Relaxed crystal structures

YPdAg (Cmcm), relaxed in r2SCAN:
{"group": "Cmcm", "cell": {"a": 4.538, "b": 9.566, "c": 5.653}, "sites": [["Y", "4c", 0, 0.303, 0.25], ["Pd", "4c", 0, 0.6096, 0.25], ["Ag", "4a", 0, 0, 0]]}

YNiCu (Pmma), relaxed in r2SCAN:
{"group": "Pmma", "cell": {"a": 3.998, "b": 3.687, "c": 7.189}, "sites": [["Y", "2e", 0.25, 0, 0.234], ["Ni", "2f", 0.25, 0.5, 0.9188], ["Cu", "2f", 0.25, 0.5, 0.5897]]}

YNiCu (Cmcm), relaxed in r2SCAN:
{"group": "Cmcm", "cell": {"a": 3.966, "b": 9.496, "c": 5.318}, "sites": [["Y", "4c", 0, 0.2971, 0.25], ["Ni", "4c", 0, 0.5829, 0.25], ["Cu", "4a", 0, 0, 0]]}

YPdAg (Pmma), relaxed in r2SCAN:
{"group": "Pmma", "cell": {"a": 4.361, "b": 3.498, "c": 8.437}, "sites": [["Y", "2e", 0.25, 0, 0.2105], ["Pd", "2f", 0.25, 0.5, 0.9062], ["Ag", "2f", 0.25, 0.5, 0.5895]]}

YNiAg (Cmcm), relaxed in r2SCAN:
{"group": "Cmcm", "cell": {"a": 4.18, "b": 9.535, "c": 5.644}, "sites": [["Y", "4c", 0, 0.2994, 0.25], ["Ni", "4c", 0, 0.5994, 0.25], ["Ag", "4a", 0, 0, 0]]}

YPdCu (Cmcm), relaxed in r2SCAN:
{"group": "Cmcm", "cell": {"a": 4.214, "b": 9.685, "c": 5.48}, "sites": [["Y", "4c", 0, 0.2972, 0.25], ["Pd", "4c", 0, 0.5918, 0.25], ["Cu", "4a", 0, 0, 0]]}

YNiAg (Pmma), relaxed in r2SCAN:
{"group": "Pmma", "cell": {"a": 4.055, "b": 3.614, "c": 8.158}, "sites": [["Y", "2e", 0.25, 0, 0.2007], ["Ni", "2f", 0.25, 0.5, 0.9259], ["Ag", "2f", 0.25, 0.5, 0.6086]]}

YPdCu (Pmma), relaxed in r2SCAN:
{"group": "Pmma", "cell": {"a": 4.198, "b": 3.574, "c": 7.701}, "sites": [["Y", "2e", 0.25, 0, 0.244], ["Pd", "2f", 0.25, 0.5, 0.8936], ["Cu", "2f", 0.25, 0.5, 0.5696]]}

YRhAg (Cmcm), relaxed in r2SCAN:
{"group": "Cmcm", "cell": {"a": 4.46, "b": 9.533, "c": 5.534}, "sites": [["Y", "4c", 0, 0.3062, 0.25], ["Rh", "4c", 0, 0.6072, 0.25], ["Ag", "4a", 0, 0, 0]]}
